Relaxed structures: Fm-3m NiSi2(111) on F-43m ZnS(111)A

4 cells of NiSi2(111) on 4 of ZnS(111)A, with [01-1] along [10-1]; the film is strained by −0.1% and −0.1% in the plane and +0.2% along its normal. The learned potential PET-MAD placed the film on the substrate, for up to three pairs of terminations. DFT then relaxed up to 6 Å on each side of the interface, with the rest of the substrate held and the rest of the film rigid, and the same atoms of each slab alone.

The interface (16 Ni, 32 S, 32 Si and 32 Zn atoms), relaxed in r2SCAN+rVV10:
112
Lattice="7.595 0 0 -3.7975 6.5775 0 0 0 50.4" pbc="T T F"
S 1.9 1.062 7.136
S -0.032 4.409 7.139
S 3.834 4.409 7.137
Zn -1.897 5.488 8.011
Zn 0.385 2.419 8.07
Zn 3.415 2.419 8.068
Zn 1.9 5.043 8.069
S -0.017 2.185 10.334
S 3.81 2.186 10.333
S 1.898 5.5 10.333
S -1.898 5.483 10.356
Zn -1.901 3.311 11.112
Zn 1.896 3.291 11.124
Zn -3.78 6.568 11.113
Zn -0.018 6.57 11.112
S 0 0 13.441
S 3.798 0 13.441
S -1.899 3.289 13.441
S 1.899 3.289 13.441
Zn 1.899 1.096 14.216
Zn 5.696 1.096 14.216
Zn 0 4.385 14.216
Zn 3.797 4.385 14.216
S 1.899 1.096 16.542
S 5.696 1.096 16.542
S 0 4.385 16.542
S 3.797 4.385 16.542
Zn 0 2.192 17.317
Zn 3.797 2.192 17.317
Zn -1.899 5.481 17.317
Zn 1.899 5.481 17.317
S 0 2.192 19.643
S 3.797 2.192 19.643
S -1.899 5.481 19.643
S 1.899 5.481 19.643
Zn 0 0 20.418
Zn 3.798 0 20.418
Zn -1.899 3.289 20.418
Zn 1.899 3.289 20.418
S 0 0 22.743
S 3.798 0 22.743
S -1.899 3.289 22.743
S 1.899 3.289 22.743
Zn 1.899 1.096 23.518
Zn 5.696 1.096 23.518
Zn 0 4.385 23.518
Zn 3.797 4.385 23.518
S 5.73 1.114 25.804
S 1.884 1.072 25.859
S -0.028 4.383 25.859
S 3.788 4.378 25.857
Zn 3.817 2.151 26.557
Zn 1.874 5.516 26.557
Zn 0.001 2.192 26.665
Zn -1.919 5.468 26.714
S 3.876 2.083 28.86
S 1.845 5.597 28.86
S 0.003 2.192 29.019
S -1.945 5.453 29.062
Zn 1.97 3.324 29.224
Zn 5.683 3.261 29.929
Zn -0.054 6.543 29.913
Zn 3.767 6.577 29.927
S 3.183 4.028 31.244
Si -0.027 0.049 32.428
Si -1.861 3.227 32.426
Si -0.049 6.541 32.4
Si 1.791 3.218 32.611
Ni 5.623 1.046 33.276
Ni 1.857 1.086 33.323
Ni -0.022 4.34 33.324
Ni 3.794 4.375 33.344
Si -1.908 5.468 33.907
Si -0.103 2.125 33.984
Si 3.771 2.143 33.974
Si 1.849 5.472 33.975
Si 5.654 1.052 35.55
Si 1.862 1.047 35.567
Si -0.044 4.349 35.568
Si 3.756 4.341 35.573
Ni -0.05 2.145 36.35
Ni 3.764 2.145 36.347
Ni -1.948 5.436 36.331
Ni 1.856 5.448 36.347
Si 1.853 3.246 37.092
Si 5.656 3.247 37.102
Si -0.049 6.534 37.101
Si 3.754 6.538 37.102
Si -0.038 2.151 38.664
Si 3.759 2.151 38.664
Si -1.937 5.439 38.664
Si 1.86 5.439 38.664
Ni 1.86 3.246 39.416
Ni 5.657 3.246 39.416
Ni -0.039 6.535 39.416
Ni 3.759 6.535 39.416
Si 1.86 1.054 40.214
Si 5.658 1.054 40.214
Si -0.039 4.343 40.214
Si 3.759 4.343 40.214
Si 1.857 3.248 41.78
Si 5.654 3.248 41.78
Si -0.042 6.536 41.78
Si 3.756 6.536 41.78
Ni 1.857 1.054 42.502
Ni 5.655 1.054 42.502
Ni -0.042 4.343 42.502
Ni 3.756 4.343 42.502
Si -0.041 2.151 43.263
Si 3.756 2.151 43.263
Si -1.94 5.44 43.263
Si 1.858 5.44 43.263

The strained slab of Fm-3m NiSi2(111) alone (16 Ni and 32 Si atoms), relaxed in r2SCAN+rVV10:
48
Lattice="7.595 0 0 -3.7975 6.5775 0 0 0 24" pbc="T T F"
Si 1.861 3.255 6.665
Si 5.659 3.255 6.665
Si -0.038 6.543 6.665
Si 3.76 6.543 6.665
Ni 1.861 1.062 7.381
Ni 5.658 1.062 7.381
Ni -0.038 4.351 7.381
Ni 3.759 4.351 7.381
Si -0.039 2.159 8.079
Si 3.758 2.159 8.079
Si -1.938 5.448 8.079
Si 1.86 5.448 8.079
Si 1.867 1.059 9.658
Si 5.664 1.059 9.658
Si -0.032 4.347 9.658
Si 3.765 4.347 9.658
Ni -0.034 2.156 10.444
Ni 3.764 2.156 10.444
Ni -1.933 5.444 10.444
Ni 1.865 5.444 10.444
Si 1.863 3.253 11.219
Si 5.66 3.253 11.219
Si -0.036 6.542 11.219
Si 3.761 6.542 11.219
Si -0.033 2.155 12.777
Si 3.764 2.155 12.777
Si -1.932 5.444 12.777
Si 1.866 5.444 12.777
Ni 1.865 3.251 13.529
Ni 5.662 3.251 13.529
Ni -0.034 6.539 13.529
Ni 3.764 6.539 13.529
Si 1.865 1.058 14.327
Si 5.663 1.058 14.327
Si -0.033 4.347 14.327
Si 3.764 4.347 14.327
Si 1.862 3.252 15.893
Si 5.66 3.252 15.893
Si -0.037 6.541 15.893
Si 3.761 6.541 15.893
Ni 1.862 1.059 16.615
Ni 5.66 1.059 16.615
Ni -0.037 4.348 16.615
Ni 3.761 4.348 16.615
Si -0.036 2.155 17.376
Si 3.762 2.155 17.376
Si -1.935 5.444 17.376
Si 1.863 5.444 17.376

The interface (16 Ni, 32 S, 32 Si and 32 Zn atoms), relaxed in r2SCAN+rVV10:
112
Lattice="7.595 0 0 -3.7975 6.5775 0 0 0 50.4" pbc="T T F"
Zn -0.002 6.574 7.303
S 3.798 4.388 8.036
S 1.969 1.057 8.12
S 5.622 1.058 8.113
S 0.003 4.468 8.133
Zn -0.002 2.191 8.704
Zn 3.796 2.352 9.016
Zn -2.036 5.405 9.021
Zn 2.04 5.409 9.019
S 0 2.194 11.111
S 3.797 2.2 11.314
S -1.904 5.479 11.32
S 1.905 5.481 11.316
Zn 0.001 0.033 12.031
Zn 3.798 0.003 12.037
Zn -1.873 3.274 12.029
Zn 1.873 3.276 12.028
S 0 0 14.356
S 3.798 0 14.356
S -1.899 3.289 14.356
S 1.899 3.289 14.356
Zn 1.899 1.096 15.131
Zn 5.696 1.096 15.131
Zn 0 4.385 15.131
Zn 3.797 4.385 15.131
S 1.899 1.096 17.456
S 5.696 1.096 17.456
S 0 4.385 17.456
S 3.797 4.385 17.456
Zn 0 2.192 18.231
Zn 3.797 2.192 18.231
Zn -1.899 5.481 18.231
Zn 1.899 5.481 18.231
S 0 2.192 20.557
S 3.797 2.192 20.557
S -1.899 5.481 20.557
S 1.899 5.481 20.557
Zn 0 0 21.332
Zn 3.798 0 21.332
Zn -1.899 3.289 21.332
Zn 1.899 3.289 21.332
S 0 0 23.658
S 3.798 0 23.658
S -1.899 3.289 23.658
S 1.899 3.289 23.658
Zn 1.899 1.096 24.433
Zn 5.696 1.096 24.433
Zn 0 4.385 24.433
Zn 3.797 4.385 24.433
S 1.879 1.081 26.749
S 5.714 1.083 26.749
S 3.798 4.404 26.749
S 0.001 4.382 26.788
Zn 3.796 2.189 27.394
Zn -0.001 2.185 27.555
Zn -1.901 5.479 27.555
Zn 1.903 5.481 27.555
S 3.789 2.184 29.69
S -0.009 2.095 29.911
S -1.982 5.515 29.911
S 1.965 5.516 29.913
Zn 1.891 3.278 30.594
Zn 5.689 3.279 30.595
Zn -0.008 6.569 30.595
Si 0.009 2.116 32.355
Si -1.941 5.493 32.356
Si 1.959 5.493 32.355
Si 3.808 2.174 32.495
Ni -1.888 3.275 33.079
Ni 1.903 3.274 33.077
Ni 0.007 6.556 33.079
Ni 3.804 6.562 33.178
Si 0.008 4.368 33.843
Si 1.901 1.077 33.89
Si 5.707 1.078 33.889
Si 3.804 4.374 33.89
Si -1.885 3.27 35.42
Si 1.91 3.269 35.419
Si 0.012 6.555 35.42
Si -3.785 6.557 35.461
Ni 1.918 1.081 36.221
Ni 5.7 1.08 36.22
Ni 0.012 4.365 36.2
Ni 3.809 4.356 36.221
Si 0.011 2.175 36.998
Si 3.808 2.173 37.011
Si -1.886 5.461 36.998
Si 1.907 5.46 36.998
Si 1.916 1.073 38.558
Si 5.713 1.073 38.558
Si 0.017 4.362 38.558
Si 3.814 4.362 38.558
Ni 0.016 2.169 39.31
Ni 3.814 2.169 39.31
Ni -1.882 5.457 39.31
Ni 1.915 5.457 39.31
Si -1.882 3.265 40.108
Si 1.916 3.265 40.108
Si -3.781 6.554 40.108
Si 0.017 6.554 40.108
Si 0.013 2.17 41.674
Si 3.811 2.17 41.674
Si -1.885 5.459 41.674
Si 1.912 5.459 41.674
Ni -1.885 3.266 42.396
Ni 1.912 3.266 42.396
Ni -3.784 6.554 42.396
Ni 0.014 6.554 42.396
Si 1.913 1.073 43.157
Si 5.711 1.073 43.157
Si 0.014 4.362 43.157
Si 3.812 4.362 43.157
